Relaxed surfaces of Ta17Se3S4 (P4/nmm)

Miller indices refer to the conventional cell with roughly a = 3.3 Å, c = 76.9 Å. A slab's termination, or an adsorbate's site, needn't be the most stable one. Unless it was free, the lattice is the bulk crystal's, which may come from another functional.

A (113) slab (40 S, 30 Se and 170 Ta atoms), relaxed in r2SCAN+rVV10 with the first 96 atoms held:
240
Lattice="4.7048 0 0 2.3524 77.4111 0 0 0 27.5183" pbc="T T F"
Ta 4.705 0.294 11.493
Ta 2.352 26.249 11.506
Ta 4.705 51.731 11.477
Ta 2.352 1.877 11.638
Se 4.705 27.477 11.619
Ta 2.352 53.314 11.622
Ta 4.705 3.517 11.788
Ta 4.705 54.974 11.774
Se 2.352 4.746 11.9
S 2.352 30.048 11.854
Ta 4.705 31.007 11.942
Ta 2.352 56.558 11.919
S 4.705 7.314 12.135
Ta 2.352 32.695 12.097
Ta 4.705 58.198 12.069
Ta 2.352 8.27 12.223
Ta 4.705 34.228 12.237
Se 2.352 59.427 12.181
Ta 4.705 9.957 12.377
Ta 2.352 35.926 12.392
S 4.705 61.996 12.417
Ta 2.352 11.484 12.517
S 4.705 36.886 12.48
Ta 2.352 62.953 12.504
Ta 4.705 13.172 12.671
S 2.352 39.239 12.696
Ta 4.705 64.64 12.659
S 2.352 14.128 12.759
Ta 4.705 40.198 12.783
Ta 2.352 66.167 12.799
Ta 2.352 41.896 12.939
Se 4.705 16.698 12.994
Ta 4.705 67.854 12.953
S 2.352 68.811 13.041
Ta 2.352 17.927 13.107
Ta 4.705 43.429 13.079
Ta 2.352 45.117 13.234
Ta 4.705 19.567 13.257
S 4.705 46.076 13.321
Se 4.705 71.378 13.276
Ta 2.352 21.15 13.402
Ta 2.352 72.607 13.388
Ta 4.705 74.247 13.538
Ta 4.705 22.81 13.554
Se 2.352 48.647 13.557
Ta 2.352 24.394 13.699
Ta 4.705 49.875 13.669
Ta 2.352 75.831 13.683
Ta 2.352 0.079 13.835
Ta 4.705 26.035 13.849
Ta 2.352 51.516 13.819
Ta 4.705 1.663 13.98
Se 2.352 27.263 13.961
Ta 4.705 53.1 13.964
Ta 2.352 3.303 14.13
Ta 2.352 54.76 14.116
Se 4.705 4.532 14.243
S 4.705 29.834 14.197
Ta 2.352 30.793 14.285
Ta 4.705 56.343 14.261
Ta 4.705 32.481 14.439
Ta 2.352 57.983 14.412
S 2.352 7.099 14.478
Se 4.705 59.212 14.524
Ta 4.705 8.056 14.565
Ta 2.352 34.014 14.579
Ta 2.352 9.743 14.72
Ta 4.705 35.712 14.735
S 2.352 36.671 14.823
S 2.352 61.782 14.759
Ta 4.705 62.738 14.847
Ta 4.705 11.27 14.86
Ta 2.352 12.957 15.014
S 4.705 39.024 15.038
Ta 2.352 64.426 15.001
S 4.705 13.913 15.102
Ta 2.352 39.983 15.126
Ta 4.705 65.953 15.141
Se 2.352 16.483 15.337
Ta 4.705 41.682 15.281
Ta 2.352 67.64 15.296
Ta 4.705 17.712 15.449
Ta 2.352 43.215 15.422
S 4.705 68.596 15.383
Ta 2.352 19.352 15.599
Ta 4.705 44.903 15.576
Se 2.352 71.164 15.618
Ta 4.705 20.936 15.744
S 2.352 45.862 15.664
Ta 4.705 72.393 15.731
Ta 2.352 22.596 15.896
Se 4.705 48.433 15.899
Ta 2.352 74.033 15.881
Ta 4.705 24.179 16.041
Ta 2.352 49.661 16.012
Ta 4.705 75.616 16.026
S 4.705 8.043 7.271
Ta 2.352 8.81 7.742
Ta 4.705 10.485 7.756
S 2.352 14.328 7.838
S 2.352 39.958 7.824
Ta 2.352 11.84 7.886
Se 4.705 17.578 7.877
Ta 4.705 13.502 8.165
Se 4.705 72.3 8.156
Ta 4.705 40.71 8.317
Ta 2.352 42.393 8.327
S 4.705 46.243 8.397
Se 2.352 49.523 8.43
Ta 4.705 43.756 8.453
Ta 2.352 18.522 8.565
Ta 4.705 20.119 8.652
Ta 2.352 45.418 8.727
Se 2.352 27.293 8.824
Ta 2.352 73.232 8.843
Ta 2.352 21.53 8.883
Ta 4.705 74.828 8.924
Ta 4.705 23.224 9.036
Se 4.705 4.601 9.089
Ta 2.352 24.648 9.073
Ta 4.705 50.475 9.102
Ta 2.352 76.236 9.138
Ta 2.352 52.077 9.161
Ta 2.352 0.518 9.273
Ta 4.705 1.958 9.299
Ta 4.705 26.235 9.3
S 4.705 30.567 9.329
Ta 4.705 53.501 9.391
Se 4.705 59.286 9.381
Ta 2.352 55.199 9.544
Ta 2.352 3.552 9.557
Ta 4.705 56.639 9.582
S 2.352 7.449 9.825
Ta 2.352 31.343 9.758
Ta 4.705 33.018 9.774
Ta 2.352 58.229 9.837
Ta 4.705 8.456 9.873
Ta 2.352 34.368 9.903
S 2.352 36.845 9.86
S 2.352 62.503 9.889
Ta 2.352 10.149 10.071
Ta 4.705 11.729 10.212
Ta 4.705 36.046 10.181
Ta 2.352 13.444 10.326
Ta 4.705 63.276 10.317
Ta 2.352 64.951 10.332
S 4.705 39.329 10.378
Ta 2.352 40.368 10.428
S 4.705 68.77 10.434
S 4.705 14.41 10.465
Ta 4.705 66.294 10.453
Se 2.352 16.863 10.591
Ta 4.705 42.075 10.638
Ta 4.705 18.097 10.688
Ta 2.352 67.96 10.741
Ta 2.352 43.661 10.777
Ta 4.705 45.372 10.892
Se 2.352 71.552 10.864
Ta 2.352 19.757 10.96
S 2.352 46.346 11.022
Ta 4.705 72.801 10.971
Ta 4.705 21.37 11.133
Se 4.705 48.834 11.147
Ta 2.352 50.067 11.245
Ta 2.352 74.46 11.232
Ta 2.352 22.976 11.28
Ta 4.705 24.59 11.409
Ta 4.705 76.076 11.4
Ta 4.705 51.32 16.109
Ta 2.352 77.245 16.119
Ta 2.352 52.934 16.238
Ta 2.352 1.45 16.286
Ta 2.352 25.843 16.273
Se 4.705 27.076 16.372
Ta 4.705 54.54 16.385
Ta 4.705 3.109 16.547
S 2.352 29.564 16.496
Ta 4.705 30.538 16.626
Ta 2.352 56.153 16.558
Se 2.352 4.358 16.654
Ta 2.352 32.249 16.742
Ta 2.352 7.95 16.777
Ta 4.705 57.812 16.83
Ta 4.705 33.834 16.881
Se 2.352 59.047 16.927
S 4.705 7.14 17.084
Ta 4.705 9.616 17.065
Ta 2.352 35.542 17.091
S 4.705 36.581 17.14
S 4.705 61.5 17.054
Ta 2.352 10.959 17.186
Ta 4.705 12.634 17.201
Ta 2.352 62.466 17.192
Ta 4.705 39.864 17.337
Ta 4.705 64.181 17.306
Ta 2.352 65.761 17.448
S 2.352 13.407 17.629
Ta 2.352 41.542 17.616
Ta 4.705 67.454 17.646
Ta 2.352 17.681 17.681
S 2.352 39.065 17.658
Ta 4.705 42.892 17.744
S 2.352 68.461 17.693
Ta 2.352 44.567 17.76
Ta 4.705 19.271 17.936
Ta 2.352 20.711 17.974
Ta 2.352 72.357 17.961
Se 4.705 16.624 18.138
Ta 4.705 22.409 18.127
S 4.705 45.343 18.19
Ta 4.705 49.675 18.219
Ta 4.705 73.952 18.219
Ta 2.352 75.392 18.245
Ta 2.352 23.833 18.357
Ta 4.705 25.435 18.417
Ta 2.352 51.261 18.445
Se 4.705 71.309 18.429
Ta 4.705 77.085 18.38
Ta 4.705 52.686 18.482
Ta 4.705 1.082 18.594
Ta 2.352 54.38 18.636
Ta 2.352 2.678 18.676
Se 2.352 48.617 18.694
Ta 2.352 30.492 18.791
Ta 4.705 55.791 18.866
Ta 2.352 57.388 18.954
Se 2.352 26.387 19.089
S 4.705 29.667 19.122
Ta 4.705 32.154 19.065
Ta 2.352 33.517 19.191
Ta 4.705 35.2 19.201
Se 4.705 3.61 19.362
Ta 4.705 62.408 19.354
Se 4.705 58.332 19.642
Ta 2.352 64.07 19.632
S 2.352 35.952 19.694
S 2.352 61.582 19.68
Ta 4.705 65.425 19.762
Ta 2.352 67.1 19.776
S 4.705 67.867 20.248

A (112) slab (40 S, 30 Se and 170 Ta atoms), relaxed in r2SCAN+rVV10 with the first 108 atoms held:
240
Lattice="4.7048 0 0 0 77.2322 0 0 0 28.8441" pbc="T T F"
Ta 2.352 34.272 11.84
Ta 0 72.668 11.826
Ta 0 35.974 11.943
Ta 2.352 74.312 11.926
S 2.352 36.935 12.002
Ta 0 75.899 12.023
Ta 2.352 0.33 12.125
S 0 39.294 12.146
Ta 0 1.918 12.222
Ta 2.352 40.255 12.205
Ta 2.352 3.561 12.322
Ta 0 41.957 12.309
Se 0 4.793 12.397
Ta 2.352 43.494 12.402
Ta 0 45.186 12.506
S 2.352 7.366 12.554
Ta 0 8.325 12.613
S 2.352 46.147 12.564
Ta 2.352 10.016 12.716
Se 0 48.724 12.722
Ta 0 11.547 12.809
Ta 2.352 49.955 12.797
Ta 2.352 13.238 12.913
Ta 0 51.6 12.897
S 0 14.196 12.971
Ta 2.352 53.187 12.994
Se 2.352 16.772 13.128
Ta 0 54.851 13.095
Ta 0 18.004 13.203
Ta 2.352 56.438 13.192
Ta 2.352 19.648 13.304
Ta 0 58.082 13.293
Ta 0 21.235 13.401
Se 2.352 59.314 13.368
Ta 2.352 22.899 13.502
S 0 61.889 13.525
Ta 0 24.486 13.599
Ta 2.352 62.848 13.584
Ta 2.352 26.131 13.699
Ta 0 64.539 13.687
Se 0 27.362 13.775
Ta 2.352 66.07 13.78
S 2.352 29.939 13.932
Ta 0 67.761 13.883
S 2.352 68.719 13.942
Ta 0 30.9 13.99
Ta 2.352 32.592 14.094
Se 0 71.293 14.099
Ta 0 34.128 14.188
Ta 2.352 72.525 14.174
Ta 2.352 35.831 14.291
Ta 0 74.168 14.274
S 0 36.792 14.35
Ta 2.352 75.756 14.371
Ta 0 0.187 14.473
S 2.352 39.15 14.494
Ta 2.352 1.774 14.57
Ta 0 40.112 14.553
Ta 0 3.418 14.67
Se 2.352 4.65 14.745
Ta 2.352 41.814 14.657
Ta 0 43.351 14.75
S 0 7.223 14.902
Ta 2.352 45.043 14.854
S 0 46.004 14.912
Ta 2.352 8.182 14.961
Ta 0 9.873 15.064
Se 2.352 48.581 15.07
Ta 0 49.812 15.145
Ta 2.352 11.404 15.157
Ta 2.352 51.456 15.245
Ta 0 13.095 15.261
S 2.352 14.053 15.319
Ta 0 53.044 15.342
Ta 2.352 54.707 15.443
Se 0 16.629 15.476
Ta 0 56.295 15.54
Ta 2.352 17.861 15.551
Ta 2.352 57.938 15.641
Ta 0 19.505 15.652
Ta 2.352 21.092 15.749
Se 0 59.17 15.716
Ta 0 22.756 15.85
Ta 2.352 24.343 15.947
S 2.352 61.746 15.873
Ta 0 62.705 15.932
Ta 0 25.987 16.047
Ta 2.352 64.396 16.035
Se 2.352 27.219 16.123
Ta 0 65.926 16.128
Ta 2.352 67.618 16.231
S 0 29.796 16.28
Ta 2.352 30.756 16.338
S 0 68.576 16.29
Ta 0 32.448 16.442
Se 2.352 71.149 16.447
Ta 2.352 33.985 16.536
Ta 0 72.381 16.522
Ta 0 35.687 16.639
Ta 2.352 74.025 16.622
S 2.352 36.649 16.698
Ta 0 75.612 16.719
Ta 2.352 0.044 16.821
S 0 39.007 16.842
Ta 0 1.631 16.918
Ta 2.352 39.969 16.901
Ta 2.352 3.275 17.018
Ta 0 41.671 17.005
S 0 39.907 7.279
S 2.352 46.209 7.648
Se 0 49.469 7.581
Ta 2.352 40.696 7.712
Ta 0 42.366 7.668
Ta 2.352 43.722 7.767
Ta 0 45.384 7.992
Ta 2.352 50.432 8.239
Se 2.352 59.204 8.175
Ta 0 52.032 8.28
Ta 2.352 53.447 8.469
Ta 0 55.147 8.573
Ta 2.352 56.575 8.558
S 0 62.458 8.627
Ta 0 58.168 8.712
S 2.352 68.755 9.013
Se 0 72.018 8.975
Ta 2.352 63.224 9.079
Ta 0 64.909 9.057
Ta 2.352 66.269 9.14
Ta 0 67.939 9.368
Se 2.352 4.571 9.601
Ta 2.352 72.984 9.602
Ta 0 74.592 9.606
S 2.352 39.377 9.829
Ta 2.352 76.02 9.789
Ta 0 0.489 9.891
Ta 2.352 1.931 9.886
Ta 0 40.395 9.867
S 0 7.792 10.008
Ta 2.352 42.083 9.999
Ta 0 3.526 10.091
Ta 0 43.668 10.094
Ta 2.352 45.38 10.157
S 0 46.355 10.265
Se 2.352 48.828 10.312
Ta 2.352 8.574 10.417
Ta 0 10.249 10.38
S 2.352 14.084 10.393
Se 0 17.335 10.379
Ta 0 50.063 10.376
Ta 2.352 11.599 10.462
Ta 2.352 51.73 10.597
Ta 0 13.258 10.703
Ta 0 53.351 10.722
Ta 2.352 54.966 10.821
Ta 0 56.59 10.894
Ta 2.352 58.274 10.877
Ta 2.352 18.311 10.993
Ta 0 19.921 10.983
Se 2.352 27.136 10.979
Se 0 59.509 10.964
Ta 2.352 21.353 11.164
S 2.352 61.965 11.209
Ta 0 62.941 11.222
Ta 0 23.053 11.268
Ta 2.352 24.497 11.262
S 0 30.44 11.394
Ta 2.352 64.655 11.373
Ta 0 26.093 11.468
Ta 0 66.238 11.469
Ta 2.352 67.956 11.529
S 0 68.928 11.635
Ta 0 32.913 11.74
Se 2.352 71.415 11.693
Ta 2.352 31.222 11.797
Ta 0 44.721 17.047
Ta 2.352 43.029 17.104
Se 0 4.527 17.151
S 2.352 7.015 17.209
Ta 0 7.987 17.315
Ta 2.352 9.704 17.375
S 2.352 45.502 17.45
Ta 2.352 49.849 17.376
Ta 0 11.288 17.472
Ta 2.352 13.002 17.622
S 0 13.978 17.635
Ta 0 51.445 17.582
Ta 2.352 52.89 17.576
Ta 0 54.589 17.68
Se 2.352 16.434 17.88
Se 0 48.807 17.865
Ta 2.352 56.022 17.861
Ta 0 57.631 17.851
Ta 0 17.669 17.968
Ta 2.352 19.352 17.95
Ta 0 20.976 18.024
Ta 2.352 22.592 18.122
Ta 2.352 62.685 18.141
Ta 0 24.212 18.247
Ta 0 64.343 18.382
Ta 0 67.369 18.427
Ta 2.352 25.88 18.468
Se 0 27.114 18.532
Se 2.352 58.607 18.465
S 0 61.858 18.451
Ta 2.352 65.693 18.464
S 2.352 29.588 18.579
Ta 0 30.562 18.687
Ta 2.352 32.275 18.75
Ta 0 33.859 18.845
S 2.352 68.151 18.836
Ta 2.352 72.417 18.753
Ta 2.352 35.548 18.977
S 0 36.565 19.016
Ta 0 74.012 18.958
Ta 2.352 75.454 18.953
Ta 0 77.155 19.055
Ta 2.352 1.351 19.238
Ta 0 2.959 19.242
Se 0 71.372 19.244
Ta 2.352 8.004 19.477
Ta 0 9.673 19.704
S 0 7.187 19.831
Ta 2.352 11.034 19.787
Ta 0 12.719 19.765
Se 2.352 3.925 19.869
Ta 2.352 17.774 20.132
S 2.352 13.485 20.217
Ta 0 19.368 20.286
Ta 2.352 20.796 20.271
Ta 0 22.495 20.375
Ta 2.352 23.91 20.564
Ta 0 25.51 20.605
Se 0 16.739 20.67
Ta 2.352 30.558 20.852
Ta 0 32.221 21.077
Ta 0 35.246 21.132
S 0 29.734 21.196
Ta 2.352 33.576 21.176
Se 2.352 26.474 21.263
S 2.352 36.036 21.565
